Relaxed crystal structures

NaZnAsO4 (P63), relaxed in HSE06:
{"group": "P6_3", "cell": {"a": 9.045, "c": 8.367}, "sites": [["Na", "2a", 0, 0, 0.0127], ["Na", "2b", "1/3", "2/3", 0], ["Na", "2b", "1/3", "2/3", 0.4195], ["Zn", "6c", 0.0156, 0.3374, 0.2985], ["As", "6c", 0.0275, 0.3445, 0.6887], ["O", "6c", 0.0977, 0.8696, 0.1965], ["O", "6c", 0.0968, 0.5672, 0.2137], ["O", "6c", 0.1253, 0.3961, 0.5099], ["O", "6c", 0.1838, 0.4125, 0.8272]]}

NaBaAsO4 (P3m1), relaxed in HSE06:
{"group": "P3m1", "cell": {"a": 5.792, "c": 7.412}, "sites": [["Na", "1a", 0, 0, 0], ["Ba", "1a", 0, 0, 0.5168], ["As", "1b", "1/3", "2/3", 0.2969], ["O", "1b", "1/3", "2/3", 0.5215], ["Na", "1b", "1/3", "2/3", 0.818], ["O", "3d", 0.1761, 0.8239, 0.2139], ["As", "1c", "2/3", "1/3", 0.717], ["O", "1c", "2/3", "1/3", 0.4912], ["Ba", "1c", "2/3", "1/3", 0.1514], ["O", "3d", 0.8223, 0.1777, 0.8029]]}

KNaMoO4 (P3m1), relaxed in HSE06:
{"group": "P3m1", "cell": {"a": 6.034, "c": 7.52}, "sites": [["Na", "1a", 0, 0, 0], ["K", "1a", 0, 0, 0.5012], ["Mo", "1b", "1/3", "2/3", 0.2872], ["O", "1b", "1/3", "2/3", 0.5207], ["Na", "1b", "1/3", "2/3", 0.8159], ["O", "3d", 0.177, 0.823, 0.2018], ["Mo", "1c", "2/3", "1/3", 0.7149], ["O", "1c", "2/3", "1/3", 0.4837], ["K", "1c", "2/3", "1/3", 0.151], ["O", "3d", 0.8236, 0.1764, 0.8]]}

NaAgMoO4 (Imma), relaxed in HSE06:
{"group": "Imma", "cell": {"a": 6.379, "b": 6.792, "c": 9.188}, "sites": [["Na", "4a", 0, 0, 0], ["Ag", "4d", 0.25, 0.25, 0.75], ["Mo", "4e", 0, 0.25, 0.3789], ["O", "8h", 0, 0.0398, 0.2677], ["O", "8i", 0.2728, 0.25, 0.0108]]}

KNaMoO4 (Pnma), relaxed in HSE06:
{"group": "Pnma", "cell": {"a": 10.432, "b": 7.816, "c": 5.93}, "sites": [["Na", "4a", 0, 0, 0], ["K", "4c", 0.3585, 0.25, 0.9583], ["Mo", "4c", 0.1833, 0.25, 0.457], ["O", "8d", 0.126, 0.0699, 0.3133], ["O", "4c", 0.3527, 0.25, 0.4534], ["O", "4c", 0.1238, 0.25, 0.7345]]}

NaInSnO4 (Pnma), relaxed in HSE06:
{"group": "Pnma", "cell": {"a": 9.724, "b": 3.174, "c": 11.267}, "sites": [["Na", "4c", 0.7617, 0.25, 0.642], ["In", "4c", 0.416, 0.25, 0.1026], ["Sn", "4c", 0.4416, 0.25, 0.6169], ["O", "4c", 0.188, 0.25, 0.1552], ["O", "4c", 0.1213, 0.25, 0.479], ["O", "4c", 0.538, 0.25, 0.7744], ["O", "4c", 0.4227, 0.25, 0.4331]]}

NaInSnO4 (P4122), relaxed in HSE06:
{"group": "P4_122", "cell": {"a": 6.471, "c": 9.107}, "sites": [["Na", "4c", 0.2461, 0.2461, 0.375], ["In", "4a", 0, 0.2549, 0], ["Sn", "4b", 0.5, 0.2555, 0], ["O", "8d", 0.9562, 0.2619, 0.2385], ["O", "8d", 0.5252, 0.2625, 0.2288]]}

NaCaBiO4 (P4122), relaxed in HSE06:
{"group": "P4_122", "cell": {"a": 6.772, "c": 9.431}, "sites": [["Na", "4c", 0.2449, 0.2449, 0.375], ["Ca", "4a", 0, 0.2602, 0], ["Bi", "4b", 0.5, 0.257, 0], ["O", "8d", 0.9442, 0.2749, 0.2487], ["O", "8d", 0.5167, 0.279, 0.226]]}

NaSrBiO4 (P4122), relaxed in HSE06:
{"group": "P4_122", "cell": {"a": 7.007, "c": 9.604}, "sites": [["Na", "4c", 0.2474, 0.2474, 0.375], ["Sr", "4a", 0, 0.2752, 0], ["Bi", "4b", 0.5, 0.2679, 0], ["O", "8d", 0.9311, 0.2856, 0.2576], ["O", "8d", 0.5109, 0.2907, 0.2228]]}

NaPbSmO4 (P4122), relaxed in HSE06:
{"group": "P4_122", "cell": {"a": 6.84, "c": 9.656}, "sites": [["Na", "4c", 0.2454, 0.2454, 0.375], ["Sm", "4a", 0, 0.2657, 0], ["Pb", "4b", 0.5, 0.2641, 0], ["O", "8d", 0.9493, 0.2627, 0.241], ["O", "8d", 0.5138, 0.2683, 0.2255]]}

NaCaBiO4 (Pnma), relaxed in HSE06:
{"group": "Pbnm", "cell": {"a": 5.765, "b": 9.935, "c": 6.609}, "sites": [["Bi", "4a", 0, 0, 0], ["Ca", "4c", 0.0642, 0.3124, 0.25], ["Na", "4c", 0.9345, 0.682, 0.25], ["O", "4c", 0.2247, 0.0514, 0.25], ["O", "4c", 0.7726, 0.9475, 0.25], ["O", "8d", 0.3603, 0.3139, -0.0005]]}

NaCaBiO4 (Imma), relaxed in HSE06:
{"group": "Imma", "cell": {"a": 6.867, "b": 6.598, "c": 9.61}, "sites": [["Bi", "4a", 0, 0, 0], ["Ca", "4d", 0.25, 0.25, 0.75], ["Na", "4e", 0, 0.25, 0.3572], ["O", "8h", 0, 0.9813, 0.2102], ["O", "8i", 0.2071, 0.25, -0.0017]]}

NaInSnO4 (Pmc21), relaxed in HSE06:
{"group": "Pmc2_1", "cell": {"a": 3.169, "b": 11.331, "c": 9.575}, "sites": [["Na", "2a", 0, 0.1051, 0], ["Na", "2b", 0.5, 0.3962, 0.4852], ["In", "2a", 0, 0.1388, 0.6765], ["In", "2a", 0, 0.3525, 0.1674], ["Sn", "2b", 0.5, 0.1411, 0.3327], ["Sn", "2b", 0.5, 0.3666, 0.8077], ["O", "2a", 0, 0.0325, 0.2802], ["O", "2a", 0, 0.2576, 0.3749], ["O", "2a", 0, 0.3349, 0.6682], ["O", "2a", 0, 0.4028, 0.9464], ["O", "2b", 0.5, 0.0862, 0.5376], ["O", "2b", 0.5, 0.1869, 0.8234], ["O", "2b", 0.5, 0.2234, 0.1392], ["O", "2b", 0.5, 0.463, 0.2379]]}

NaInSnO4 (P21/c), relaxed in HSE06:
{"group": "P2_1/c", "cell": {"a": 6.371, "b": 11.284, "c": 9.566, "beta": 89.8}, "sites": [["Na", "4e", 0.1253, 0.6462, 0.7604], ["Na", "4e", 0.6275, 0.6471, 0.7529], ["In", "4e", 0.1238, 0.1066, 0.4145], ["Sn", "4e", 0.6261, 0.1035, 0.4187], ["Sn", "4e", 0.1252, 0.6127, 0.4365], ["In", "4e", 0.6241, 0.6153, 0.4346], ["O", "4e", 0.1129, 0.1613, 0.1974], ["O", "4e", 0.6364, 0.1539, 0.2081], ["O", "4e", 0.1354, 0.4848, 0.1172], ["O", "4e", 0.6131, 0.4788, 0.1176], ["O", "4e", 0.1354, 0.7844, 0.5163], ["O", "4e", 0.6149, 0.7849, 0.5357], ["O", "4e", 0.1131, 0.4275, 0.4184], ["O", "4e", 0.6375, 0.4254, 0.4256]]}
